Relaxed structures from a DFT study of the recoil ejection of Cl from the surface of α-cristobalite SiO2(101) with 4.9 single silanols per nm², then modified (added HCl: 0.6 per nm²)

They can include metastable forms, forms that only their symmetry keeps from distorting, and reference structures, such as a clean host or a free molecule. Many lattices were held, and may come from another functional. Learned potentials proposed many of the starting structures, and made any amorphous part.

A slab (1 Cl, 17 H, 64 O and 32 Si atoms), relaxed in r2SCAN with the first 40 atoms held:
114
Lattice="12.8567 0 0 -2.0524 12.6918 0 0 0 23.9" pbc="T T F"
H 7.08 2.814 2
H 3.353 5.987 2
H -0.375 9.16 2
H 8.755 12.333 2
H 1.73 0.184 2.474
H 10.859 3.357 2.474
H 7.132 6.53 2.474
H 3.405 9.703 2.474
O 5.86 1.102 3.332
O 2.133 4.275 3.332
O 11.262 7.448 3.332
O 7.535 10.621 3.332
Si 6.589 2.542 3.355
Si 2.862 5.715 3.355
Si -0.866 8.888 3.355
Si 8.264 12.061 3.355
Si 2.254 0.295 3.843
O 9.267 0.518 3.773
Si 11.383 3.467 3.843
O 5.539 3.691 3.773
Si 7.656 6.64 3.843
O 1.812 6.864 3.773
Si 3.929 9.813 3.843
O 10.941 10.037 3.773
O 0 2.816 3.898
O 9.129 5.989 3.898
O 5.402 9.162 3.898
O 1.675 12.335 3.898
Si 5.232 0.017 4.345
O 2.383 1.84 4.29
Si 1.505 3.19 4.345
O 11.512 5.013 4.29
Si 10.634 6.363 4.345
O 7.785 8.186 4.29
Si 6.907 9.536 4.345
O 4.058 11.358 4.29
O 7.806 2.577 4.414
O 4.078 5.75 4.414
O 0.351 8.923 4.414
O 9.481 12.096 4.414
Si 9.105 1.718 4.857
O 10.405 2.677 4.863
Si 5.372 4.892 4.852
O 6.682 5.839 4.866
Si 1.655 8.065 4.858
O 2.952 9.024 4.861
Si 10.781 11.239 4.86
O -0.775 12.195 4.86
O 5.264 0.652 5.825
O 1.5 3.828 5.83
O 10.609 6.958 5.847
O 6.936 10.162 5.83
O 5.129 4.326 6.345
O 8.929 1.148 6.361
O 1.509 7.5 6.368
O 10.62 10.685 6.37
Si 4.612 0.401 7.273
O 0.071 2.176 7.276
Si 0.872 3.583 7.293
Si 10.016 6.783 7.337
O 5.556 8.474 7.283
Si 6.304 9.911 7.29
O 1.773 11.679 7.254
O 9.221 5.37 7.433
O 3.593 1.6 7.62
O 5.262 11.099 7.632
O -0.132 4.781 7.697
O 9.025 7.999 7.695
Si 9.402 1.325 7.902
Si 5.652 4.484 7.868
Si 2.005 7.712 7.901
Si -1.755 10.895 7.908
O 7.122 3.823 7.981
O 10.878 0.732 8.149
O 3.474 7.108 8.163
O -0.286 10.28 8.158
O 9.504 2.892 8.298
O 5.819 6.033 8.284
O 2.099 9.277 8.28
O -1.636 12.461 8.284
O 5.775 0.408 8.396
Si 12.417 1.13 8.41
O 2.055 3.585 8.394
Si 8.62 4.229 8.4
O 11.239 6.82 8.391
Si 5.03 7.437 8.42
O 7.461 9.965 8.414
Si 1.261 10.648 8.4
O 8.36 0.53 8.848
Si 3.359 2.713 8.774
Si -0.316 5.955 8.796
Si 8.786 9.135 8.84
Si 5.034 12.23 8.769
O 4.636 3.703 8.856
O 0.96 6.936 8.858
O 10.06 10.134 8.875
O -0.255 1.811 9.879
O 5.275 8.095 9.889
O 1.486 11.328 9.868
H 0.647 1.822 10.237
O 3.006 1.989 10.187
H 6.176 8.046 10.249
H 2.395 11.298 10.208
O 4.674 11.533 10.195
H 3.333 1.092 10.341
Cl 8.659 4.885 10.322
O -0.578 5.349 10.288
O 8.458 8.497 10.281
H -0.644 4.391 10.397
H 5.1 10.697 10.423
H 9.17 8.01 10.768
H 10.969 6.527 11.175
O 10.477 7.267 11.574
H 11.144 7.874 11.914
